Relaxed surfaces of BiNbO4 (Cmc21)

Miller indices refer to the conventional cell with roughly a = 3.9 Å, b = 15.0 Å, c = 5.6 Å. A slab's termination, or an adsorbate's site, needn't be the most stable one. Unless it was free, the lattice is the bulk crystal's, which may come from another functional.

A (010) slab (4 Bi, 4 Nb and 16 O atoms), relaxed in r2SCAN with the first 10 atoms held:
24
Lattice="6.87 0 0 2.4082 6.4341 0 0 0 22.3312" pbc="T T F"
O 0.651 0.451 8.65
O 5.29 3.668 8.65
O 2.971 2.06 9.242
O 7.61 5.277 9.242
Nb 4.447 3.084 10.188
Nb 9.086 6.301 10.188
O 5.387 1.354 10.356
O 3.156 4.571 10.356
O 0.914 0.634 11.601
O 5.553 3.851 11.601
O 7.939 5.474 6.435
O 7.886 2.876 7.264
O 5.483 6.358 7.256
Nb 6.884 4.816 7.602
Nb 2.034 1.412 7.84
Bi 8.049 3.232 11.589
Bi 3.558 0.098 12.143
O 3.231 2.546 12.131
O 8.161 5.395 12.091
O 7.147 2.592 13.469
Bi 0.115 0.305 13.584
O 4.901 1.025 13.556
Bi 4.911 3.271 13.576
O 4.788 5.689 13.651

A (010) slab with H2O added as an adsorbate (4 Bi, 2 H, 4 Nb and 17 O atoms), relaxed in r2SCAN with the first 11 atoms held:
27
Lattice="6.87 0 0 2.4082 6.4341 0 0 0 22.3312" pbc="T T F"
O 4.788 5.689 6.307
Bi 0.115 0.305 6.375
O 4.901 1.025 6.403
Bi 4.911 3.271 6.382
O 7.147 2.592 6.489
Bi 3.558 0.098 7.816
O 3.231 2.546 7.828
O 8.161 5.395 7.867
O 0.914 0.634 8.358
Bi 8.049 3.232 8.37
O 5.553 3.851 8.358
O 5.439 1.389 9.578
Nb 9 6.241 9.688
Nb 4.476 3.105 9.812
O 3.298 4.685 9.799
O 7.466 5.254 10.452
O 2.934 2.149 10.693
O 5.518 3.562 11.243
O 0.556 0.523 11.28
Nb 2.108 1.196 12.07
Nb 6.84 4.884 12.222
O 5.765 6.358 12.742
O 8.333 5.021 13.045
O 1.602 2.188 13.412
H 5.605 2.843 13.589
O 6.319 3.455 13.803
H 7.166 2.909 13.878

A (010) slab with H2O added as an adsorbate (4 Bi, 2 H, 4 Nb and 17 O atoms), relaxed in r2SCAN with the first 11 atoms held:
27
Lattice="6.87 0 0 2.4082 6.4341 0 0 0 22.3312" pbc="T T F"
O 4.788 5.689 6.307
Bi 0.115 0.305 6.375
O 4.901 1.025 6.403
Bi 4.911 3.271 6.382
O 7.147 2.592 6.489
Bi 3.558 0.098 7.816
O 3.231 2.546 7.828
O 8.161 5.395 7.867
O 0.914 0.634 8.358
Bi 8.049 3.232 8.37
O 5.553 3.851 8.358
O 5.385 1.35 9.546
Nb 8.96 6.326 9.641
O 3.2 4.609 9.717
Nb 4.437 3.207 9.863
O 7.603 5.207 10.586
O 3.004 2.061 10.774
O 0.664 0.494 11.167
O 5.382 3.693 11.314
Nb 2.003 1.299 12.124
Nb 7.04 4.768 12.288
O 7.892 3.023 12.599
O 5.521 6.297 12.568
O 8.095 5.667 13.357
H 0.092 0.095 13.803
O 0.825 0.764 13.991
H 7.227 1.576 14.218

A (010) slab (4 Bi, 4 Nb and 16 O atoms), relaxed in r2SCAN with the first 11 atoms held:
24
Lattice="6.87 0 0 2.4082 6.4341 0 0 0 22.3312" pbc="T T F"
O 4.788 5.689 6.307
Bi 0.115 0.305 6.375
O 4.901 1.025 6.403
Bi 4.911 3.271 6.382
O 7.147 2.592 6.489
Bi 3.558 0.098 7.816
O 3.231 2.546 7.828
O 8.161 5.395 7.867
O 0.914 0.634 8.358
Bi 8.049 3.232 8.37
O 5.553 3.851 8.358
O 5.382 1.35 9.52
O 3.198 4.606 9.711
Nb 8.946 6.324 9.659
Nb 4.436 3.209 9.831
O 2.972 1.997 10.584
O 7.63 5.22 10.683
O 0.605 0.492 11.2
O 5.33 3.658 11.336
Nb 2.03 1.348 12.001
Nb 7 4.677 12.349
O 7.937 2.921 12.647
O 5.431 6.375 12.633
O 7.879 5.556 13.517

A (010) slab with NH3 added as an adsorbate (4 Bi, 3 H, 1 N, 4 Nb and 16 O atoms), relaxed in r2SCAN with the first 11 atoms held:
28
Lattice="6.87 0 0 2.4082 6.4341 0 0 0 22.3312" pbc="T T F"
O 4.788 5.689 6.307
Bi 0.115 0.305 6.375
O 4.901 1.025 6.403
Bi 4.911 3.271 6.382
O 7.147 2.592 6.489
Bi 3.558 0.098 7.816
O 3.231 2.546 7.828
O 8.161 5.395 7.867
O 0.914 0.634 8.358
Bi 8.049 3.232 8.37
O 5.553 3.851 8.358
O 5.431 1.384 9.555
Nb 8.958 6.266 9.676
Nb 4.464 3.148 9.817
O 3.305 4.691 9.811
O 7.511 5.238 10.549
O 2.936 2.088 10.593
O 0.498 0.53 11.276
O 5.505 3.552 11.267
Nb 2.051 1.251 12
Nb 6.78 4.932 12.297
O 5.605 6.35 12.76
O 1.543 2.394 13.213
O 8.15 5.212 13.286
H 5.088 3.163 13.814
H 6.715 2.86 14.017
N 5.994 3.586 13.985
H 5.98 4.058 14.881

A (010) slab with NH3 added as an adsorbate (4 Bi, 3 H, 1 N, 4 Nb and 16 O atoms), relaxed in r2SCAN with the first 11 atoms held:
28
Lattice="6.87 0 0 2.4082 6.4341 0 0 0 22.3312" pbc="T T F"
O 4.788 5.689 6.307
Bi 0.115 0.305 6.375
O 4.901 1.025 6.403
Bi 4.911 3.271 6.382
O 7.147 2.592 6.489
Bi 3.558 0.098 7.816
O 3.231 2.546 7.828
O 8.161 5.395 7.867
O 0.914 0.634 8.358
Bi 8.049 3.232 8.37
O 5.553 3.851 8.358
O 5.385 1.348 9.51
Nb 8.93 6.305 9.671
Nb 4.463 3.21 9.827
O 3.222 4.624 9.754
O 2.986 2.02 10.571
O 7.606 5.271 10.732
O 0.573 0.523 11.226
O 5.462 3.632 11.271
Nb 2.036 1.357 11.984
Nb 6.856 4.963 12.453
O 5.569 6.399 12.743
O 1.323 2.748 12.854
O 8.078 5.48 13.539
H 5.996 2.712 13.817
H 4.734 3.771 13.927
N 5.741 3.676 14.013
H 6.011 3.885 14.966
